Relaxed structures from a DFT study of an adatom of Ga on free-standing monolayer GaSe

They can include metastable forms and reference structures, such as a clean host or a free molecule. Learned potentials proposed many of the starting structures, and made any amorphous part.

A slab (Ga73Se72, net moment 1 μB), relaxed in rev-vdW-DF2:
145
Lattice="22.7553 0 0 -11.3777 19.7067 0 0 0 21" pbc="T T F"
Se 0.008 2.194 7.103
Se 3.806 2.187 7.13
Se 7.586 2.189 7.139
Se 11.374 2.188 7.138
Se 15.153 2.186 7.134
Se 18.953 2.194 7.103
Se -1.898 5.495 7.107
Se 1.9 5.488 7.13
Se 5.691 5.476 7.141
Se 9.48 5.475 7.14
Se 13.27 5.475 7.142
Se 17.06 5.489 7.133
Se -3.797 8.764 7.137
Se 0.002 8.764 7.137
Se 3.792 8.76 7.139
Se 7.585 8.758 7.14
Se 11.375 8.757 7.14
Se 15.168 8.76 7.139
Se -5.689 12.043 7.142
Se -1.897 12.046 7.139
Se 1.894 12.043 7.142
Se 5.686 12.041 7.138
Se 9.48 12.039 7.142
Se 13.274 12.041 7.139
Se -7.583 15.321 7.137
Se -3.791 15.325 7.139
Se -0.004 15.325 7.139
Se 3.787 15.321 7.137
Se 7.573 15.315 7.133
Se 11.387 15.314 7.133
Se -9.464 18.6 7.107
Se -5.683 18.611 7.137
Se -1.897 18.611 7.142
Se 1.888 18.611 7.137
Se 5.668 18.6 7.106
Se 9.48 18.602 7.103
Ga -1.898 3.298 8.239
Ga -11.367 19.699 8.239
Ga 7.57 19.698 8.239
Ga 7.588 0.002 8.319
Ga 11.373 0.002 8.319
Ga 1.906 3.291 8.286
Ga 5.698 3.288 8.318
Ga 9.481 3.286 8.321
Ga 13.261 3.287 8.319
Ga 17.054 3.29 8.287
Ga -3.797 6.578 8.304
Ga 0.002 6.577 8.302
Ga 3.8 6.576 8.318
Ga 7.589 6.571 8.32
Ga 11.372 6.571 8.32
Ga 15.16 6.577 8.319
Ga 9.48 9.848 8.32
Ga -1.898 9.858 8.317
Ga 1.899 9.855 8.319
Ga 5.69 9.852 8.321
Ga 13.271 9.852 8.321
Ga 17.061 9.855 8.32
Ga -3.792 13.138 8.32
Ga -0.003 13.138 8.32
Ga 3.791 13.133 8.319
Ga 7.58 13.126 8.319
Ga 11.379 13.125 8.319
Ga 15.169 13.133 8.32
Ga -9.476 16.415 8.304
Ga -5.686 16.419 8.316
Ga -1.897 16.42 8.32
Ga 1.89 16.419 8.316
Ga 5.681 16.415 8.305
Ga 9.48 16.409 8.287
Ga -7.577 19.704 8.302
Ga 3.782 19.703 8.305
Ga -1.893 3.328 10.691
Ga -11.339 19.688 10.691
Ga 7.542 19.682 10.691
Ga 3.806 0.002 10.763
Ga 7.587 0.002 10.779
Ga 11.372 0.002 10.779
Ga 15.156 0.001 10.766
Ga 1.965 3.324 10.758
Ga 5.708 3.289 10.778
Ga 9.48 3.286 10.782
Ga 13.253 3.288 10.78
Ga 16.994 3.326 10.759
Ga 0.008 6.58 10.763
Ga 3.806 6.583 10.778
Ga 7.589 6.572 10.78
Ga 11.371 6.572 10.78
Ga 15.155 6.583 10.78
Ga 18.954 6.579 10.765
Ga 9.48 9.846 10.78
Ga -1.898 9.858 10.777
Ga 1.899 9.855 10.779
Ga 5.689 9.852 10.782
Ga 13.271 9.852 10.783
Ga 17.061 9.854 10.779
Ga -3.792 13.138 10.78
Ga -0.003 13.138 10.78
Ga 3.791 13.133 10.779
Ga 7.577 13.118 10.78
Ga 11.382 13.117 10.78
Ga 15.168 13.133 10.779
Ga 9.481 16.339 10.759
Ga -5.686 16.419 10.777
Ga -1.898 16.42 10.78
Ga 1.89 16.419 10.777
Ga 5.682 16.409 10.765
Ga 13.278 16.41 10.765
Se -0.016 2.181 11.879
Se 18.98 2.179 11.874
Se -1.895 5.465 11.937
Se -9.489 18.618 11.937
Se 5.694 18.615 11.94
Se 9.481 18.632 11.874
Se 3.806 2.186 11.956
Se 7.587 2.187 11.964
Se 11.372 2.187 11.965
Se 15.155 2.185 11.958
Se 1.9 5.488 11.956
Se 5.69 5.475 11.959
Se 9.48 5.475 11.962
Se 13.269 5.475 11.96
Se 17.062 5.489 11.958
Se -3.794 8.754 11.955
Se -0.001 8.754 11.955
Se 3.791 8.762 11.964
Se 7.585 8.757 11.962
Se 11.375 8.757 11.963
Se 15.169 8.762 11.965
Se -5.69 12.043 11.96
Se -1.898 12.043 11.961
Se 1.894 12.043 11.96
Se 5.683 12.04 11.965
Se 9.48 12.039 11.96
Se 13.276 12.04 11.965
Se -7.59 15.328 11.955
Se -3.793 15.326 11.96
Se -0.003 15.326 11.961
Se 3.794 15.328 11.955
Se 7.573 15.317 11.958
Se 11.388 15.316 11.958
Se -5.693 18.614 11.954
Se -1.898 18.611 11.96
Se 1.897 18.613 11.955
Ga 20.84 1.084 13.897

A slab (Ga73Se72, charge -1), relaxed in rev-vdW-DF2:
145
Lattice="22.7553 0 0 -11.3777 19.7067 0 0 0 21" pbc="T T F"
Se 18.956 2.307 6.984
Se 5.599 18.558 6.96
Se 11.348 2.184 7.128
Se 15.153 2.195 7.09
Se -1.897 5.495 7.146
Se 13.249 5.482 7.107
Se 17.044 5.533 7.088
Se -3.789 8.789 7.128
Se 11.358 8.76 7.143
Se 15.155 8.791 7.109
Se -5.687 12.06 7.147
Se 13.266 12.067 7.141
Se -7.574 15.326 7.137
Se 0.007 15.325 7.146
Se 3.804 15.312 7.149
Se 1.876 18.61 7.129
Se 9.404 18.617 7.147
Se 3.752 2.159 7.207
Se 7.548 2.174 7.183
Se 1.871 5.433 7.202
Se 5.659 5.448 7.185
Se 9.45 5.463 7.151
Se 3.783 8.735 7.182
Se 7.567 8.743 7.17
Se 0.008 8.761 7.162
Se 1.91 12.04 7.167
Se 5.695 12.035 7.176
Se 9.47 12.036 7.161
Se -1.883 12.051 7.151
Se -3.789 15.333 7.168
Se -5.706 18.602 7.175
Se -1.908 18.61 7.159
Se -0.056 2.126 7.25
Se 7.643 15.343 7.268
Se 11.315 15.371 7.294
Se -9.536 18.626 7.303
Ga 18.785 0.094 8.187
Ga 17.071 3.314 8.228
Ga 9.461 3.27 8.329
Ga 13.264 3.282 8.278
Ga 20.803 3.29 8.338
Ga 7.559 6.549 8.345
Ga -3.805 6.589 8.293
Ga -0.018 6.569 8.348
Ga 11.361 6.561 8.307
Ga 15.148 6.593 8.276
Ga 9.467 9.849 8.336
Ga -5.697 9.863 8.303
Ga -1.892 9.86 8.325
Ga 1.896 9.854 8.349
Ga 13.263 9.868 8.304
Ga -3.783 13.14 8.328
Ga 0.013 13.143 8.334
Ga 3.804 13.143 8.348
Ga 11.363 13.133 8.343
Ga -7.588 13.152 8.328
Ga -1.883 16.422 8.334
Ga 1.911 16.425 8.315
Ga 5.69 16.465 8.306
Ga 0 19.704 8.319
Ga 3.824 19.69 8.255
Ga 1.833 3.228 8.386
Ga 5.643 3.257 8.372
Ga 3.761 6.539 8.366
Ga 5.677 9.844 8.352
Ga 7.589 13.13 8.371
Ga -9.457 16.4 8.364
Ga -5.696 16.418 8.351
Ga -7.589 19.684 8.417
Ga -3.807 19.685 8.353
Ga 9.45 16.572 8.516
Ga 11.246 19.641 8.553
Ga 19.162 0.231 10.608
Ga 13.27 3.276 10.733
Ga 17.042 3.344 10.689
Ga 15.149 6.592 10.731
Ga 3.944 19.7 10.72
Ga 11.437 -0.001 10.775
Ga 1.796 3.176 10.841
Ga 5.639 3.25 10.831
Ga 9.47 3.267 10.786
Ga 20.777 3.374 10.813
Ga 3.751 6.526 10.824
Ga 7.56 6.543 10.802
Ga -0.014 6.578 10.805
Ga 11.367 6.55 10.765
Ga 18.935 6.611 10.751
Ga 5.674 9.835 10.811
Ga 9.471 9.831 10.795
Ga 13.282 9.833 10.761
Ga -5.694 9.862 10.76
Ga -1.888 9.863 10.784
Ga 1.903 9.864 10.806
Ga 11.416 13.019 10.789
Ga -7.568 13.137 10.791
Ga -3.769 13.135 10.784
Ga 7.6 13.114 10.821
Ga 0.026 13.15 10.792
Ga 3.826 13.163 10.805
Ga -9.406 16.407 10.799
Ga -5.666 16.408 10.817
Ga -1.857 16.423 10.791
Ga 1.942 16.437 10.772
Ga 5.76 16.494 10.769
Ga -3.762 19.682 10.812
Ga 21.688 0.082 10.859
Ga -7.534 19.649 10.874
Ga 9.549 16.493 11.028
Se -9.544 18.631 11.791
Se 11.388 2.191 11.946
Se 15.181 2.199 11.874
Se 13.274 5.465 11.92
Se 17.027 5.521 11.904
Se 11.384 8.736 11.945
Se -3.804 8.788 11.946
Se 15.169 8.756 11.939
Se 11.47 15.191 11.949
Se 3.847 15.373 11.95
Se 1.995 18.636 11.916
Se 5.908 18.699 11.877
Se -0.168 2.175 12
Se 3.754 2.153 12.025
Se 7.579 2.174 11.977
Se 18.853 2.323 11.956
Se 1.847 5.423 11.985
Se 5.669 5.452 11.994
Se 9.476 5.459 11.961
Se -1.943 5.564 11.977
Se 3.777 8.735 11.986
Se 7.577 8.733 11.978
Se 0.003 8.777 11.977
Se -5.67 12.037 11.953
Se -1.873 12.049 11.965
Se 5.69 12.022 11.993
Se 9.495 12.001 11.999
Se 13.319 11.985 11.977
Se 1.92 12.062 11.976
Se -7.537 15.293 12.014
Se -3.75 15.316 11.968
Se 0.045 15.34 11.964
Se 7.575 15.292 11.988
Se -5.613 18.576 12.031
Se -1.833 18.61 11.968
Se 9.879 18.217 12.747
Ga 12.146 17.375 14.04
